Relaxed point defects in TiSi2 (P6222)

Each is one defect in a periodic cell, named by the atoms that it adds and removes. Nearby atoms may have rearranged, and its site needn't be the most stable one. Unless it was free, the lattice is the bulk crystal's, which may come from another functional.

Mn in place of one Ti atom (MnSi48Ti23), relaxed in PBEsol:
72
Lattice="4.6869 8.118 0 4.6869 -8.118 0 0 0 -13.0724" pbc="T T T"
Si 4.706 -6.795 -13.057
Ti 4.69 -4.057 -13.06
Si 2.347 -2.691 -13.071
Si 4.675 -1.319 -13.058
Mn 2.347 0.002 -13.071
Si 1.159 -0.631 -10.952
Si 3.534 0.635 -10.95
Ti 5.86 -6.081 -10.886
Si 3.485 -4.715 -10.879
Si 5.896 -3.399 -10.879
Ti 3.521 -2.032 -10.886
Si 5.823 -0.657 -10.892
Si 8.245 0.661 -10.891
Ti 5.852 2.029 -10.908
Si 3.483 3.402 -10.898
Si 5.898 4.721 -10.897
Ti 3.53 6.093 -10.908
Ti 3.52 -6.086 -8.712
Si 5.893 -4.712 -8.709
Si 3.488 -3.402 -8.709
Ti 1.18 -2.023 -8.731
Ti 5.861 -2.028 -8.712
Si 3.557 -0.658 -8.715
Si 8.234 -0.661 -8.719
Si 1.137 0.662 -8.716
Si 5.834 0.665 -8.72
Ti 3.514 2.027 -8.731
Si 5.896 3.399 -8.715
Si 3.485 4.723 -8.716
Si 4.692 -6.79 -6.531
Ti 4.69 -4.057 -6.529
Si 2.347 -2.735 -6.535
Si 7.034 -2.742 -6.535
Si 4.689 -1.324 -6.53
Ti 2.347 0.002 -6.535
Ti 7.034 0.002 -6.535
Si 4.689 1.328 -6.54
Si 2.347 2.739 -6.535
Si 7.034 2.746 -6.535
Ti 4.69 4.061 -6.54
Si 4.692 6.793 -6.539
Si 3.485 -4.719 -4.354
Si 5.896 -3.396 -4.355
Si 1.137 -0.658 -4.355
Si 5.834 -0.661 -4.35
Si 3.557 0.662 -4.355
Si 8.234 0.665 -4.351
Ti 5.861 2.031 -4.358
Si 3.488 3.406 -4.361
Si 5.893 4.716 -4.361
Ti 3.52 6.09 -4.358
Ti 3.514 -2.023 -4.339
Ti 1.18 2.026 -4.338
Ti 3.53 -6.089 -2.162
Si 5.898 -4.717 -2.172
Si 3.483 -3.398 -2.172
Ti 5.851 -2.026 -2.162
Si 8.244 -0.657 -2.179
Si 5.823 0.661 -2.178
Ti 3.521 2.036 -2.184
Si 5.896 3.403 -2.191
Si 3.485 4.719 -2.19
Ti 5.86 6.085 -2.184
Si 3.534 -0.631 -2.119
Si 1.159 0.634 -2.118
Si 7.034 -2.735 0.001
Ti 7.034 0.002 0.001
Si 4.675 1.323 -0.012
Si 2.347 2.695 0.001
Si 7.034 2.739 0.001
Ti 4.691 4.061 -0.009
Si 4.706 6.799 -0.013
